Relaxed structures: FrK2AgAu2Bi2

In FrK2AgAu2Bi2, every Bi atom was replaced by P, As or Sb. Each began in the structure of FrK2AgAu2Bi2, and the atoms and the lattice relaxed within its symmetry.

FrK2AgAu2Bi2 (C2/m), relaxed in r2SCAN (VASP):
{"group": "C2/m", "cell": {"a": 10.894, "b": 6.547, "c": 8.384, "beta": 114.59}, "sites": [["Ag", "2c", 0, 0, 0.5], ["Au", "4f", 0.25, 0.25, 0.5], ["Bi", "4i", 0.2391, 0.5, 0.2291], ["Fr", "2a", 0, 0, 0], ["K", "4i", 0.0837, 0.5, 0.7357]]}

FrK2AgAu2P2 (C2/m), relaxed in PBEsol (VASP):
{"group": "C2/m", "cell": {"a": 10.362, "b": 6.178, "c": 7.564, "beta": 116.08}, "sites": [["Ag", "2c", 0, 0, 0.5], ["Au", "4f", 0.25, 0.25, 0.5], ["Fr", "2a", 0, 0, 0], ["K", "4i", 0.0891, 0.5, 0.7665], ["P", "4i", 0.2489, 0.5, 0.2573]]}

FrK2AgAu2P2 (C2/m), relaxed in HSE06 (VASP):
{"group": "C2/m", "cell": {"a": 10.576, "b": 6.385, "c": 7.618, "beta": 115.95}, "sites": [["Ag", "2c", 0, 0, 0.5], ["Au", "4f", 0.25, 0.25, 0.5], ["Fr", "2a", 0, 0, 0], ["K", "4i", 0.0894, 0.5, 0.7709], ["P", "4i", 0.2499, 0.5, 0.2645]]}

FrK2AgAu2As2 (C2/m), relaxed in PBEsol (VASP):
{"group": "C2/m", "cell": {"a": 10.426, "b": 6.188, "c": 7.774, "beta": 115.6}, "sites": [["Ag", "2c", 0, 0, 0.5], ["As", "4i", 0.2453, 0.5, 0.2443], ["Au", "4f", 0.25, 0.25, 0.5], ["Fr", "2a", 0, 0, 0], ["K", "4i", 0.0872, 0.5, 0.7584]]}

FrK2AgAu2As2 (C2/m), relaxed in HSE06 (VASP):
{"group": "C2/m", "cell": {"a": 10.669, "b": 6.395, "c": 7.838, "beta": 115.54}, "sites": [["Ag", "2c", 0, 0, 0.5], ["As", "4i", 0.2468, 0.5, 0.2523], ["Au", "4f", 0.25, 0.25, 0.5], ["Fr", "2a", 0, 0, 0], ["K", "4i", 0.0884, 0.5, 0.7632]]}

FrK2AgAu2Sb2 (C2/m), relaxed in PBEsol (VASP):
{"group": "C2/m", "cell": {"a": 10.696, "b": 6.336, "c": 8.173, "beta": 114.98}, "sites": [["Ag", "2c", 0, 0, 0.5], ["Au", "4f", 0.25, 0.25, 0.5], ["Fr", "2a", 0, 0, 0], ["K", "4i", 0.0844, 0.5, 0.7446], ["Sb", "4i", 0.242, 0.5, 0.2341]]}

FrK2AgAu2Sb2 (C2/m), relaxed in HSE06 (VASP):
{"group": "C2/m", "cell": {"a": 10.981, "b": 6.555, "c": 8.259, "beta": 114.93}, "sites": [["Ag", "2c", 0, 0, 0.5], ["Au", "4f", 0.25, 0.25, 0.5], ["Fr", "2a", 0, 0, 0], ["K", "4i", 0.0867, 0.5, 0.7505], ["Sb", "4i", 0.2439, 0.5, 0.2422]]}
